Relaxed structures: Fd-3m ZnGa2O4(100) on F-43m ZnTe(100)

1 cell of ZnGa2O4(100) on 2 of ZnTe(100), with [01-1] along [001]; the film is strained by +3.4% and +3.4% in the plane and −4.0% along its normal. The learned potential PET-MAD placed the film on the substrate, for up to three pairs of terminations. DFT then relaxed up to 6 Å on each side of the interface, with the rest of the substrate held and the rest of the film rigid, and the same atoms of each slab alone.

The interface (18 Ga, 36 O, 12 Te and 21 Zn atoms), relaxed in r2SCAN+rVV10:
87
Lattice="4.303 4.303 0 -4.303 4.303 0 0 0 50.4" pbc="T T F"
Te 0.006 6.438 6.661
Zn -1.569 6.461 8.588
Zn 1.576 6.464 8.593
Te -2.152 4.312 9.984
Te 2.153 4.307 9.982
Zn 0 0.021 11.523
Zn 0.001 4.281 11.52
Te 0 2.151 13.034
Te 0 6.455 13.034
Zn -2.151 2.151 14.555
Zn 2.151 2.151 14.555
Te -2.151 4.303 16.077
Te 2.151 4.303 16.077
Zn 0 0 17.598
Zn 0 4.303 17.598
Te 0 2.151 19.119
Te 0 6.455 19.119
Zn 2.119 2.207 20.617
Zn 2.181 6.358 20.66
Te -2.09 4.317 22.011
Te 2.146 4.252 22.299
Zn -4.131 4.175 23.649
Zn -0.094 4.627 23.767
Te -0.326 2.221 24.813
O -0.689 5.839 25.167
O -3.051 3.757 25.262
Ga -2.41 5.445 25.64
Zn 0.393 6.857 26.475
Ga -0.641 1.664 27.47
O 1.573 1.681 27.455
O 3.51 3.864 27.536
O 1.651 5.73 27.567
O -0.342 3.57 27.653
Ga 1.532 3.684 27.703
Zn -1.556 4.783 28.579
O -0.683 1.457 29.446
Ga 3.761 3.769 29.523
Ga 1.598 5.907 29.541
O -2.832 3.628 29.569
O 1.744 3.871 29.583
O -0.416 6.046 29.589
Zn 0.492 2.654 30.539
Ga -2.703 3.762 31.53
Ga -0.551 5.913 31.529
O 1.481 6.038 31.479
O -0.431 7.94 31.481
O -0.669 3.886 31.579
O -2.582 5.79 31.577
Zn 2.676 4.838 32.527
Ga 1.601 1.61 33.525
Ga -0.549 3.761 33.526
O -2.577 3.882 33.478
O -0.675 5.793 33.478
O -0.426 1.729 33.574
O 1.477 3.643 33.575
Zn 0.524 6.989 34.523
Ga -0.551 1.61 35.523
O 1.481 1.735 35.473
O -0.431 3.637 35.474
Ga 1.6 3.762 35.523
O 3.634 3.886 35.572
O 1.721 5.79 35.57
Zn -1.627 4.838 36.52
O -0.675 1.49 37.471
Ga 3.754 3.761 37.52
O 1.726 3.882 37.472
Ga 1.601 5.913 37.518
O -2.826 3.643 37.568
O -0.426 6.032 37.568
Zn 0.529 2.682 38.473
Ga -2.686 3.757 39.511
O -0.66 3.892 39.501
O -2.586 5.777 39.506
Ga -0.557 5.925 39.524
O 1.475 6.034 39.476
O -0.426 7.942 39.479
Zn 2.615 4.782 40.498
Ga 1.558 1.619 41.428
Ga -0.478 3.755 41.414
O 1.429 3.535 41.545
O -2.491 3.928 41.455
O -0.705 5.773 41.495
O -0.449 1.755 41.652
Zn 0.557 7.01 42.646
Ga 3.045 5.149 43.323
O 1.503 5.781 43.649
O 0.025 8.413 43.747

The strained slab of Fd-3m ZnGa2O4(100) alone (18 Ga, 36 O and 9 Zn atoms), relaxed in r2SCAN+rVV10:
63
Lattice="4.303 4.303 0 -4.303 4.303 0 0 0 32" pbc="T T F"
O -3.303 4.156 6.794
O -0.422 5.726 6.915
Ga -1.996 5.166 7.217
Zn 0.497 7.021 7.862
O 1.509 1.766 8.881
O -0.375 3.533 8.995
O 1.761 5.783 9.035
Ga -0.498 1.617 9.096
Ga 1.53 3.767 9.115
O 3.549 3.929 9.072
Zn -1.557 4.788 10.018
O -0.661 1.475 11.019
Ga 3.741 3.758 11.011
O 1.716 3.901 11.027
Ga 1.612 5.936 11
O -2.822 3.647 11.05
O -0.42 6.04 11.053
Zn 0.524 2.688 12.041
Ga -2.699 3.766 13.009
Ga -0.548 5.917 13.008
O 1.484 6.042 12.958
O -0.428 7.945 12.96
O -0.665 3.891 13.057
O -2.579 5.794 13.055
Zn 2.679 4.843 14.005
Ga 1.605 1.614 15.004
Ga -0.546 3.766 15.005
O -2.573 3.886 14.957
O -0.672 5.798 14.956
O -0.423 1.734 15.053
O 1.481 3.647 15.053
Zn 0.527 6.994 16.002
Ga -0.548 1.614 17.001
O 1.484 1.739 16.951
O -0.428 3.642 16.953
Ga 1.604 3.766 17.002
O 1.724 5.794 17.049
O 3.638 3.891 17.051
Zn -1.624 4.843 17.999
O -0.672 1.495 18.95
O -2.822 3.647 19.047
Ga 3.757 3.765 18.998
O 1.73 3.886 18.951
Ga 1.605 5.918 18.997
O -0.422 6.037 19.047
Zn 0.533 2.686 19.952
Ga -2.683 3.762 20.99
O -0.656 3.896 20.979
O -2.583 5.782 20.985
Ga -0.553 5.929 21.002
O 1.478 6.038 20.954
O -0.423 7.947 20.958
Zn 2.619 4.787 21.977
Ga 1.562 1.623 22.907
Ga -0.475 3.759 22.892
O -2.487 3.933 22.933
O 1.433 3.539 23.024
O -0.702 5.777 22.974
O -0.446 1.76 23.131
Zn 0.561 7.015 24.125
Ga 3.049 5.153 24.802
O 1.507 5.785 25.128
O 0.028 8.418 25.226

The interface (18 Ga, 36 O, 12 Te and 21 Zn atoms), relaxed in r2SCAN+rVV10:
87
Lattice="4.303 4.303 0 -4.303 4.303 0 0 0 50.4" pbc="T T F"
Zn -0.003 0.005 7.669
Te 0.002 2.439 7.717
Te 0.004 6.177 7.713
Zn -2.15 2.154 9.308
Zn -2.147 6.455 9.306
Te -2.165 4.304 10.844
Te 2.165 4.303 10.843
Zn 0 0 12.368
Zn 0 4.303 12.368
Te 0 2.151 13.89
Te 0 6.455 13.89
Zn -2.151 2.151 15.411
Zn 2.151 2.151 15.411
Te -2.151 4.303 16.932
Te 2.151 4.303 16.932
Zn 0 0 18.454
Zn 0 4.303 18.454
Te 0.01 2.166 19.964
Te -0.084 6.439 19.97
Zn 2.102 6.466 21.358
Zn 2.089 2.232 21.588
Te 2.517 4.45 22.976
Te -2.241 4.192 23.056
Zn 0.155 4.388 24.154
O 0.444 2.408 24.573
O -0.225 6.282 24.563
Ga -2.018 6.531 24.62
Zn 0.934 7.532 25.435
Ga 0.058 2.372 26.415
O -0.086 0.285 26.511
O -1.966 2.199 26.488
O 2.184 2.51 26.523
O 0.301 4.338 26.468
Ga 2.196 4.481 26.655
Zn -0.877 5.562 27.463
O -0.02 2.228 28.388
Ga 0.137 0.224 28.47
Ga -2.023 2.389 28.479
O -2.143 4.401 28.505
O 2.401 4.661 28.523
O 0.266 6.803 28.525
Zn 1.171 3.416 29.481
O -2.141 2.501 30.417
O -4.054 4.403 30.419
Ga -2.022 4.528 30.468
O 0.012 4.652 30.517
O -1.901 6.555 30.515
Ga 0.13 6.678 30.467
Zn -0.946 1.301 31.465
O -1.896 4.647 32.416
O 0.006 6.559 32.416
Ga 2.282 2.376 32.463
O 0.255 2.495 32.512
O 2.158 4.408 32.513
Ga 0.131 4.527 32.464
Zn -3.098 3.452 33.461
O 2.162 2.501 34.411
O 0.249 4.403 34.412
O 0.012 0.349 34.51
O -1.901 2.252 34.508
Ga 0.13 2.376 34.461
Ga 2.281 4.528 34.461
Zn -0.946 5.604 35.458
O 0.006 2.256 36.409
O 2.407 4.647 36.41
Ga 0.132 0.224 36.458
Ga -2.021 2.376 36.456
O -2.145 4.408 36.506
O 0.255 6.798 36.506
Zn 1.156 3.502 37.45
O -2.155 2.502 38.411
O -4.055 4.379 38.401
Ga -1.998 4.531 38.445
O -1.872 6.578 38.371
Ga 0.149 6.66 38.453
O -0.006 4.679 38.572
Zn -1.045 1.211 39.421
Ga 2.209 2.486 40.232
O 0.256 2.403 40.379
O -1.97 4.787 40.371
O 2.066 4.353 40.474
O -0.05 6.641 40.48
Ga 0.118 4.569 40.635
Zn -3.479 3.89 41.315
Ga -0.017 2.291 42.294
O -0.228 4.025 42.415
O 0.271 0.647 42.747

The strained slab of Fd-3m ZnGa2O4(100) alone (18 Ga, 36 O and 9 Zn atoms), relaxed in r2SCAN+rVV10:
63
Lattice="4.303 4.303 0 -4.303 4.303 0 0 0 32" pbc="T T F"
O -0.308 6.771 6.73
O 0.602 2.06 7.049
Ga -1.965 6.54 7.161
Zn 0.738 7.338 8.165
Ga 0.066 2.371 8.831
O -1.992 2.193 8.993
O 0.3 4.316 9.002
O -0.135 0.27 9.088
O 2.244 2.505 9.078
Ga 2.166 4.454 9.236
Zn -0.872 5.51 10.038
O -0.029 2.238 10.888
Ga 0.12 0.247 11.015
Ga -2.013 2.393 11.014
O -2.156 4.396 11.052
O 2.38 4.676 11.095
O 0.268 6.799 11.061
Zn 1.148 3.405 12.01
O -2.149 2.503 12.958
O -4.062 4.405 12.959
Ga -2.03 4.53 13.008
Ga 0.122 6.681 13.008
O 0.004 4.655 13.057
O -1.909 6.558 13.055
Zn -0.954 1.303 14.005
Ga 2.274 2.378 15.003
Ga 0.123 4.529 15.005
O -1.904 4.65 14.957
O -0.002 6.561 14.956
O 0.247 2.497 15.053
O 2.15 4.411 15.053
Zn -3.106 3.455 16.002
O -1.909 2.255 17.048
Ga 0.122 2.378 17.001
O 2.154 2.503 16.951
O 0.241 4.405 16.953
Ga 2.273 4.53 17.002
O 0.004 0.352 17.05
Zn -0.954 5.606 17.998
O -0.002 2.258 18.949
Ga 0.124 0.226 18.998
Ga -2.029 2.378 18.997
O -2.153 4.411 19.046
O 2.399 4.65 18.95
O 0.247 6.8 19.046
Zn 1.148 3.504 19.99
O -4.063 4.381 20.941
O -1.88 6.58 20.911
O -2.163 2.504 20.951
Ga -2.006 4.534 20.986
Ga 0.14 6.662 20.993
O -0.014 4.681 21.112
Zn -1.053 1.213 21.961
Ga 2.201 2.489 22.773
O 0.248 2.405 22.919
O -1.978 4.789 22.911
O 2.058 4.355 23.015
O -0.058 6.643 23.02
Ga 0.11 4.572 23.175
Zn -3.487 3.893 23.855
Ga -0.024 2.293 24.834
O -0.236 4.027 24.955
O 0.263 0.649 25.287

The interface (18 Ga, 36 O, 12 Te and 21 Zn atoms), relaxed in r2SCAN+rVV10:
87
Lattice="4.303 4.303 0 -4.303 4.303 0 0 0 50.4" pbc="T T F"
Te 0.006 6.438 6.616
Zn -1.569 6.461 8.543
Zn 1.576 6.464 8.548
Te -2.152 4.312 9.939
Te 2.153 4.307 9.937
Zn 0 0.021 11.477
Zn 0.001 4.281 11.475
Te 0 2.151 12.989
Te 0 6.455 12.989
Zn -2.151 2.151 14.51
Zn 2.151 2.151 14.51
Te -2.151 4.303 16.032
Te 2.151 4.303 16.032
Zn 0 0 17.553
Zn 0 4.303 17.553
Te 0 2.151 19.074
Te 0 6.455 19.074
Zn 2.125 2.249 20.561
Zn 2.166 6.317 20.629
Te -2.075 4.334 21.943
Te 2.26 4.226 22.266
Zn -0.03 4.564 23.578
Zn -3.864 4.48 23.771
Te -0.544 2.255 24.802
O -0.226 5.8 25.061
O -3.013 4.128 25.514
Ga 1.279 6.63 25.652
Zn -1.58 5.147 26.394
O 1.636 6.105 27.428
Ga -0.433 1.848 27.456
O 3.518 4.263 27.539
O 1.573 2.095 27.551
O -0.35 3.983 27.566
Ga 1.649 4.134 27.69
Zn 0.432 7.365 28.519
O -0.412 2.049 29.424
Ga 1.615 1.919 29.523
Ga -0.57 4.057 29.508
O -2.587 4.193 29.547
O 1.459 3.949 29.569
O -0.68 6.099 29.575
Zn 2.706 5.173 30.526
O 1.721 1.794 31.461
Ga -2.707 4.064 31.511
O -0.679 4.184 31.462
Ga -0.554 6.216 31.511
O 3.873 3.947 31.56
O 1.473 6.336 31.558
Zn 0.522 2.989 32.508
O -2.826 3.941 33.459
Ga 3.748 4.066 33.508
Ga 1.597 6.217 33.506
O -0.434 6.342 33.46
O -0.674 1.79 33.556
O 1.716 4.189 33.556
Zn -1.63 5.139 34.505
Ga -0.554 1.913 35.505
Ga 1.596 4.064 35.504
O 3.624 4.184 35.456
O 1.722 6.096 35.454
O 1.473 2.033 35.551
O -0.43 3.947 35.553
Zn 0.522 7.292 36.501
Ga 1.597 1.914 37.5
O -0.435 2.039 37.453
O 1.477 3.941 37.452
Ga -0.555 4.066 37.501
O -2.587 4.189 37.549
O -0.674 6.093 37.549
Zn 2.723 5.091 38.493
O -0.703 4.183 39.444
O 1.496 6.366 39.414
O 1.722 1.78 39.454
Ga -2.725 4.083 39.496
Ga -0.551 6.24 39.489
O 3.9 3.929 39.615
Zn 0.432 2.89 40.464
Ga 1.707 6.144 41.276
O 1.624 4.191 41.423
O -0.295 6.268 41.414
O -0.729 1.698 41.518
O -2.744 3.885 41.524
Ga 3.791 4.053 41.678
Zn -1.192 4.758 42.358
Ga 1.512 3.918 43.337
O 3.246 3.707 43.458
O -0.132 4.206 43.79
